Relaxed structures from a DFT study of a CuInP2S6-type monolayer of CuInP2S6; at -2% biaxial strain

They can include metastable forms, forms that only their symmetry keeps from distorting, and reference structures, such as a clean host or a free molecule. Many lattices were held, and may come from another functional.

A free-standing sheet (1 Cu, 1 In, 2 P and 6 S atoms), relaxed in r2SCAN+rVV10:
10
Lattice="5.1657 -2.9824 0 5.1657 2.9824 0 0 0 18" pbc="T T F"
S 5.041 -1.047 7.31
S 1.737 -0.86 7.308
S 3.551 1.908 7.309
P 0 0 7.837
In 6.888 0 8.746
P 0 0 10.072
Cu 3.445 -0.001 10.365
S 6.755 -1.871 10.698
S 8.574 0.819 10.699
S 5.335 1.05 10.699

A free-standing sheet (1 Cu, 1 In, 2 P and 6 S atoms), relaxed in r2SCAN+rVV10:
10
Lattice="5.1657 -2.9824 0 5.1657 2.9824 0 0 0 18" pbc="T T F"
S 5.078 -1.139 7.244
S 6.795 1.96 7.308
S 3.446 1.823 7.462
P 5.12 2.911 7.884
Cu 3.941 0 9
In 6.838 0 9
P 5.12 -2.911 10.116
S 3.446 -1.823 10.538
S 6.795 -1.96 10.692
S 5.078 1.139 10.756

A free-standing sheet (1 Cu, 1 In, 2 P and 6 S atoms), relaxed in r2SCAN+rVV10:
10
Lattice="5.1657 -2.9824 0 5.1657 2.9824 0 0 0 18" pbc="T T F"
S 5.099 -1.029 7.36
S 1.725 -0.919 7.36
S 3.508 1.948 7.36
P 0 0 7.888
Cu 3.444 0 9
In 6.888 0 9
P 0 0 10.112
S 3.508 -1.948 10.64
S 1.725 0.919 10.64
S 5.099 1.029 10.64

A free-standing sheet (1 Cu, 1 In, 2 P and 6 S atoms), relaxed in r2SCAN+rVV10 while held at one point of the path of reversal:
10
Lattice="5.1657 -2.9824 0 5.1657 2.9824 0 0 0 18" pbc="T T F"
S 5.097 -1.028 7.36
S 1.721 -0.918 7.359
S 3.505 1.949 7.36
P 10.329 0 7.888
Cu 3.465 -0.011 9.001
In 6.887 0 9.001
P 5.164 -2.981 10.113
S 3.505 -1.946 10.64
S 1.722 0.92 10.641
S 5.097 1.031 10.641

A free-standing sheet (1 Cu, 1 In, 2 P and 6 S atoms), relaxed in r2SCAN:
10
Lattice="5.1893 -2.996 0 5.1893 2.996 0 0 0 18" pbc="T T F"
S 5.079 -1.061 7.307
S 1.73 -0.872 7.306
S 3.568 1.933 7.307
P 0 0 7.838
In 6.919 0 8.748
P 0 0 10.076
Cu 3.46 0 10.395
S 6.783 -1.886 10.701
S 8.62 0.824 10.701
S 5.355 1.061 10.701

A free-standing sheet (1 Cu, 1 In, 2 P and 6 S atoms), relaxed in r2SCAN:
10
Lattice="5.1893 -2.996 0 5.1893 2.996 0 0 0 18" pbc="T T F"
S 5.1 -1.16 7.237
S 6.805 1.959 7.3
S 3.462 1.825 7.474
P 5.139 2.919 7.884
Cu 4.007 0 9
In 6.872 0 9
P 5.139 -2.919 10.116
S 3.462 -1.825 10.526
S 6.805 -1.959 10.7
S 5.1 1.16 10.763

A free-standing sheet (1 Cu, 1 In, 2 P and 6 S atoms), relaxed in r2SCAN:
10
Lattice="5.1893 -2.996 0 5.1893 2.996 0 0 0 18" pbc="T T F"
S 5.126 -1.041 7.362
S 1.724 -0.922 7.361
S 3.528 1.964 7.362
P 0 0 7.888
Cu 3.459 0 9
In 6.919 0 9
P 0 0 10.112
S 3.528 -1.964 10.638
S 1.724 0.922 10.639
S 5.126 1.041 10.638

A free-standing sheet (1 Cu, 1 In, 2 P and 6 S atoms), relaxed in r2SCAN while held at one point of the path of reversal:
10
Lattice="5.1893 -2.996 0 5.1893 2.996 0 0 0 18" pbc="T T F"
S 5.1 -1.161 7.252
S 6.805 1.959 7.314
S 3.463 1.824 7.49
P 5.139 2.918 7.9
Cu 4.013 -0.001 9.015
In 6.873 -0.001 9.015
P 5.139 -2.918 10.132
S 3.461 -1.824 10.539
S 6.803 -1.958 10.718
S 5.098 1.161 10.78

A free-standing sheet (1 Cu, 1 In, 2 P and 6 S atoms), relaxed in PBEsol:
10
Lattice="5.1333 -2.9637 0 5.1333 2.9637 0 0 0 18" pbc="T T F"
S 4.968 -1.02 7.312
S 1.762 -0.83 7.309
S 3.531 1.853 7.31
P 5.132 -2.963 7.834
In 6.844 0 8.721
P 0.001 0 10.072
Cu 3.424 -0.001 10.379
S 6.723 -1.834 10.695
S 8.494 0.809 10.699
S 5.32 1.022 10.697

A free-standing sheet (1 Cu, 1 In, 2 P and 6 S atoms), relaxed in PBEsol:
10
Lattice="5.1333 -2.9637 0 5.1333 2.9637 0 0 0 18" pbc="T T F"
S 5.025 -1.136 7.222
S 6.762 1.934 7.292
S 3.406 1.751 7.49
P 5.08 2.876 7.882
Cu 3.991 0 9
In 6.796 0 9
P 5.08 -2.876 10.118
S 3.406 -1.751 10.51
S 6.762 -1.934 10.708
S 5.025 1.136 10.778

A free-standing sheet (1 Cu, 1 In, 2 P and 6 S atoms), relaxed in PBEsol:
10
Lattice="5.1333 -2.9637 0 5.1333 2.9637 0 0 0 18" pbc="T T F"
S 5.042 -1 7.366
S 1.746 -0.903 7.366
S 3.478 1.903 7.366
P 0 0 7.886
Cu 3.423 0 9
In 6.844 0 9
P 0 0 10.114
S 3.478 -1.903 10.634
S 1.746 0.903 10.634
S 5.042 1 10.634

A free-standing sheet (1 Cu, 1 In, 2 P and 6 S atoms), relaxed in PBEsol while held at one point of the path of reversal:
10
Lattice="5.1333 -2.9637 0 5.1333 2.9637 0 0 0 18" pbc="T T F"
S 5.025 -1.136 7.237
S 6.76 1.933 7.305
S 3.406 1.75 7.507
P 5.08 2.876 7.898
Cu 3.997 -0.001 9.016
In 6.797 -0.001 9.015
P 5.079 -2.876 10.134
S 3.405 -1.75 10.523
S 6.759 -1.933 10.727
S 5.024 1.137 10.795

A free-standing sheet (1 Cu, 1 In, 2 P and 6 S atoms), relaxed in PBEsol while held at one point of the path of reversal:
10
Lattice="5.1333 -2.9637 0 5.1333 2.9637 0 0 0 18" pbc="T T F"
S 5.04 -0.999 7.367
S 1.744 -0.902 7.366
S 3.476 1.904 7.366
P 5.131 -2.963 7.886
Cu 3.436 -0.006 9.001
In 6.845 0.001 9.001
P 5.132 -2.963 10.114
S 3.477 -1.903 10.636
S 1.745 0.902 10.634
S 5.04 1 10.633

A free-standing sheet (1 Cu, 1 In, 2 P and 6 S atoms), relaxed in LDA:
10
Lattice="5.0799 -2.9329 0 5.0799 2.9329 0 0 0 18" pbc="T T F"
S 4.893 -0.996 7.325
S 1.767 -0.808 7.323
S 3.495 1.806 7.324
P 5.079 -2.932 7.837
In 6.773 0 8.709
P 0.001 0 10.065
Cu 3.388 -0.001 10.383
S 6.659 -1.802 10.682
S 8.392 0.8 10.685
S 5.272 1 10.683

A free-standing sheet (1 Cu, 1 In, 2 P and 6 S atoms), relaxed in LDA:
10
Lattice="5.0799 -2.9329 0 5.0799 2.9329 0 0 0 18" pbc="T T F"
S 4.964 -1.113 7.231
S 6.71 1.917 7.303
S 3.363 1.717 7.502
P 5.028 2.845 7.886
Cu 3.946 0 9
In 6.723 0 9
P 5.028 -2.845 10.114
S 3.363 -1.717 10.498
S 6.71 -1.917 10.697
S 4.964 1.113 10.769

A free-standing sheet (1 Cu, 1 In, 2 P and 6 S atoms), relaxed in LDA:
10
Lattice="5.0799 -2.9329 0 5.0799 2.9329 0 0 0 18" pbc="T T F"
S 4.979 -0.976 7.378
S 1.745 -0.891 7.378
S 3.436 1.867 7.378
P 0 0 7.89
Cu 3.387 0 9
In 6.773 0 9
P 0 0 10.11
S 3.436 -1.867 10.622
S 1.745 0.891 10.622
S 4.979 0.976 10.622

A free-standing sheet (1 Cu, 1 In, 2 P and 6 S atoms), relaxed in LDA while held at one point of the path of reversal:
10
Lattice="5.0799 -2.9329 0 5.0799 2.9329 0 0 0 18" pbc="T T F"
S 4.978 -0.975 7.379
S 1.744 -0.89 7.378
S 3.434 1.869 7.377
P 5.079 -2.932 7.89
Cu 3.395 -0.004 9.001
In 6.774 0.001 9
P -0.001 0 10.111
S 3.435 -1.868 10.625
S 1.745 0.89 10.622
S 4.978 0.976 10.622
